Relaxed structures: Fm-3m KF(100) on R-3m B6O(10-11)

5 cells of KF(100) on 3 of B6O(10-11), with [001] along [1-210]; the film is strained by +1.8% and −0.6% in the plane and +0.0% along its normal. The learned potential PET-MAD placed the film on the substrate, for up to three pairs of terminations. DFT then relaxed up to 6 Å on each side of the interface, with the rest of the substrate held and the rest of the film rigid, and the same atoms of each slab alone.

The interface (144 B, 35 F, 35 K and 24 O atoms), relaxed in r2SCAN+rVV10:
238
Lattice="-2.8132 4.5773 0 -9.7649 -9.1546 0 0 0 48" pbc="T T F"
O -11.926 -4.178 6.694
O -6.795 -4.178 6.694
O -4.478 0.4 6.694
B -9.835 -6.045 7.006
B -8.886 -2.31 6.999
B -3.755 -2.31 6.999
B -7.518 -1.468 7.006
B -2.387 -1.468 7.006
B -1.438 2.268 6.999
B -9.738 -7.734 7.413
B -11.298 -5.198 7.412
B -6.167 -5.198 7.412
B -7.421 -3.157 7.413
B -3.85 -0.62 7.412
B -5.104 1.421 7.413
B -7.118 -6.476 8.309
B -8.778 -6.448 8.298
B -9.718 -4.92 8.298
B -8.993 -3.427 8.309
B -3.862 -3.427 8.309
B -6.461 -1.87 8.298
B -4.801 -1.899 8.309
B -7.401 -0.343 8.298
B -2.271 -0.343 8.298
B -1.545 1.151 8.309
B -4.144 2.707 8.298
B -2.483 2.679 8.309
B -9.788 -7.677 9.183
B -11.271 -5.266 9.184
B -6.14 -5.266 9.184
B -7.471 -3.1 9.183
B -3.823 -0.689 9.184
B -5.154 1.477 9.183
B -9.775 -6.008 9.703
B -8.978 -2.364 9.739
B -3.848 -2.364 9.739
B -7.457 -1.43 9.703
B -2.327 -1.43 9.703
B -1.53 2.213 9.739
O -11.898 -4.16 9.95
O -6.768 -4.16 9.95
O -4.45 0.417 9.95
O -9.133 -5.613 10.992
O -6.816 -1.036 10.992
O -1.685 -1.036 10.992
B -11.259 -3.767 11.228
B -6.129 -3.767 11.228
B -9.72 -2.821 11.186
B -4.589 -2.82 11.186
B -3.811 0.811 11.228
B -2.272 1.757 11.186
B -8.424 -6.673 11.76
B -9.759 -4.502 11.76
B -6.107 -2.096 11.76
B -7.441 0.076 11.76
B -2.311 0.076 11.76
B -3.79 2.481 11.76
B -9.417 -7.896 12.647
B -6.906 -6.353 12.627
B -11.298 -4.835 12.647
B -6.168 -4.835 12.647
B -8.787 -3.292 12.627
B -7.1 -3.319 12.647
B -3.657 -3.292 12.627
B -4.589 -1.776 12.627
B -3.85 -0.258 12.647
B -4.783 1.258 12.647
B -1.34 1.285 12.627
B -2.272 2.802 12.627
B -8.446 -6.687 13.514
B -9.781 -4.515 13.514
B -6.129 -2.11 13.514
B -7.463 0.062 13.514
B -2.333 0.062 13.514
B -3.811 2.468 13.514
B -9.759 -2.844 14.046
B -4.628 -2.845 14.046
B -2.311 1.733 14.046
B -11.298 -3.791 14.088
B -6.168 -3.791 14.088
B -3.85 0.787 14.088
O -9.071 -5.575 14.282
O -6.754 -0.998 14.282
O -1.624 -0.998 14.282
O -9.133 -2.46 15.342
O -4.003 -2.46 15.342
O -1.685 2.117 15.342
B -12.037 -4.245 15.536
B -6.906 -4.245 15.536
B -4.589 0.333 15.536
B -8.446 -5.191 15.578
B -6.129 -0.613 15.578
B -0.998 -0.613 15.578
B -6.946 -5.926 16.11
B -8.424 -3.52 16.11
B -4.628 -1.348 16.11
B -6.107 1.057 16.11
B -0.976 1.057 16.11
B -2.311 3.229 16.11
B -9.224 -7.777 16.977
B -8.485 -6.26 16.997
B -11.105 -4.716 16.977
B -9.417 -4.743 16.997
B -5.974 -4.716 16.977
B -6.906 -3.2 16.977
B -6.168 -1.682 16.997
B -7.1 -0.166 16.997
B -1.969 -0.166 16.997
B -3.657 -0.139 16.977
B -4.589 1.377 16.977
B -3.85 2.895 16.997
B -6.967 -5.939 17.864
B -8.446 -3.534 17.864
B -4.65 -1.362 17.864
B -6.129 1.044 17.864
B -0.998 1.044 17.864
B -2.333 3.215 17.864
B -8.485 -5.215 18.438
B -12.076 -4.269 18.396
B -6.946 -4.269 18.396
B -6.168 -0.637 18.438
B -1.037 -0.637 18.438
B -4.628 0.309 18.396
O -9.071 -2.422 18.632
O -3.941 -2.422 18.632
O -1.624 2.155 18.632
O -11.434 -3.881 19.664
O -6.302 -3.873 19.68
O -4.007 0.689 19.686
B -10.755 -6.615 19.928
B -9.222 -5.672 19.896
B -8.441 -2.034 19.912
B -3.322 -2.043 19.937
B -6.895 -1.084 19.91
B -1.779 -1.093 19.878
B -9.249 -7.367 20.449
B -10.746 -4.934 20.455
B -5.607 -4.931 20.461
B -6.937 -2.779 20.456
B -3.306 -0.366 20.465
B -4.626 1.796 20.46
B -8.28 -6.152 21.329
B -6.593 -6.152 21.325
B -9.222 -4.62 21.334
B -8.471 -3.105 21.328
B -5.978 -1.574 21.342
B -1.793 -0.048 21.316
B -1.029 1.456 21.339
B -3.663 3.004 21.318
B -1.972 2.991 21.345
B -3.342 -3.107 21.357
B -4.284 -1.588 21.367
B -6.911 -0.046 21.353
B -9.233 -7.419 22.212
B -10.778 -4.907 22.22
B -5.658 -4.892 22.237
B -6.924 -2.836 22.225
B -3.339 -0.317 22.238
B -4.603 1.746 22.227
B -10.669 -6.575 22.646
B -8.388 -1.994 22.598
B -1.872 -1.143 22.613
B -9.329 -5.751 22.656
B -3.323 -2.063 22.767
B -6.912 -1.115 22.765
O -11.408 -3.87 22.983
O -6.317 -3.872 22.989
O -3.944 0.739 22.988
F -3.834 -2.467 24.042
F -6.325 -0.846 24.037
K -8.798 -3.845 24.953
K -2.826 2.991 24.966
K -5.351 -4.224 25.363
K -4.037 -0.272 25.357
K -9.237 -7.375 25.53
F -7.003 -5.994 25.652
F -1.724 0.44 25.664
F -10.645 -5.077 25.903
F -4.846 -4.327 28.015
F -4.183 -0.767 28.016
K -7.147 -5.893 28.165
F -8.42 -3.54 28.24
K -1.748 0.585 28.171
F -3.273 2.785 28.241
F -9.307 -7.267 28.294
K -10.721 -4.969 28.303
K -6.377 -2.113 28.277
K -5.465 1.599 28.275
K -9.353 -7.194 30.858
F -7.119 -5.821 30.858
F -10.76 -4.905 30.858
K -4.885 -4.448 30.858
K -8.525 -3.532 30.858
F -6.291 -2.159 30.858
K -4.057 -0.786 30.858
F -1.823 0.587 30.858
F -5.464 1.503 30.858
K -3.229 2.876 30.858
F -9.353 -7.194 33.497
K -7.119 -5.821 33.497
K -10.76 -4.905 33.497
F -4.885 -4.448 33.497
F -8.525 -3.532 33.497
K -6.291 -2.159 33.497
F -4.057 -0.786 33.497
K -1.823 0.587 33.497
K -5.464 1.503 33.497
F -3.229 2.876 33.497
K -9.353 -7.194 36.136
F -7.119 -5.821 36.136
F -10.76 -4.905 36.136
K -4.885 -4.448 36.136
K -8.525 -3.532 36.136
F -6.291 -2.159 36.136
K -4.057 -0.786 36.136
F -1.823 0.587 36.136
F -5.464 1.503 36.136
K -3.229 2.876 36.136
F -9.35 -7.189 38.789
K -7.11 -5.814 38.777
K -10.751 -4.898 38.777
F -4.882 -4.443 38.789
F -8.523 -3.527 38.789
K -6.282 -2.152 38.777
F -4.054 -0.781 38.789
K -1.814 0.595 38.777
K -5.455 1.51 38.777
F -3.226 2.881 38.789
K -9.354 -7.195 41.419
F -7.119 -5.823 41.397
F -10.76 -4.907 41.397
K -4.885 -4.448 41.419
K -8.526 -3.533 41.419
F -6.292 -2.161 41.397
K -4.057 -0.787 41.419
F -1.823 0.585 41.397
F -5.464 1.501 41.397
K -3.23 2.875 41.419

The strained slab of Fm-3m KF(100) alone (35 F and 35 K atoms), relaxed in r2SCAN+rVV10:
70
Lattice="-2.8132 4.5773 0 -9.7649 -9.1546 0 0 0 30.24" pbc="T T F"
K -9.328 -7.244 7.198
F -7.094 -5.871 7.216
F -10.735 -4.956 7.216
K -4.86 -4.498 7.198
K -8.501 -3.582 7.198
F -6.266 -2.209 7.216
K -4.032 -0.836 7.198
F -1.798 0.537 7.216
F -5.439 1.453 7.216
K -3.204 2.826 7.198
F -9.329 -7.243 9.834
K -7.094 -5.871 9.842
K -10.735 -4.955 9.842
F -4.86 -4.497 9.834
F -8.501 -3.582 9.834
K -6.266 -2.209 9.842
F -4.032 -0.835 9.834
K -1.798 0.538 9.842
K -5.439 1.453 9.842
F -3.205 2.827 9.834
K -9.328 -7.244 12.481
F -7.094 -5.871 12.481
F -10.735 -4.955 12.481
K -4.859 -4.498 12.481
K -8.5 -3.582 12.481
F -6.266 -2.209 12.481
K -4.032 -0.836 12.481
F -1.797 0.537 12.481
F -5.438 1.453 12.481
K -3.204 2.826 12.481
F -9.328 -7.244 15.12
K -7.094 -5.871 15.12
K -10.735 -4.955 15.12
F -4.859 -4.498 15.12
F -8.5 -3.582 15.12
K -6.266 -2.209 15.12
F -4.032 -0.836 15.12
K -1.797 0.537 15.12
K -5.438 1.453 15.12
F -3.204 2.826 15.12
K -9.328 -7.244 17.759
F -7.094 -5.871 17.759
F -10.735 -4.955 17.759
K -4.859 -4.498 17.759
K -8.5 -3.582 17.759
F -6.266 -2.209 17.759
K -4.032 -0.836 17.759
F -1.797 0.537 17.759
F -5.438 1.453 17.759
K -3.204 2.826 17.759
F -9.325 -7.239 20.412
K -7.085 -5.864 20.4
K -10.726 -4.948 20.4
F -4.856 -4.493 20.412
F -8.497 -3.577 20.412
K -6.257 -2.202 20.4
F -4.029 -0.831 20.412
K -1.788 0.545 20.4
K -5.429 1.46 20.4
F -3.201 2.831 20.412
K -9.328 -7.245 23.043
F -7.094 -5.873 23.02
F -10.735 -4.957 23.02
K -4.86 -4.498 23.043
K -8.501 -3.583 23.043
F -6.266 -2.211 23.02
K -4.032 -0.837 23.043
F -1.798 0.535 23.02
F -5.439 1.451 23.02
K -3.204 2.825 23.043
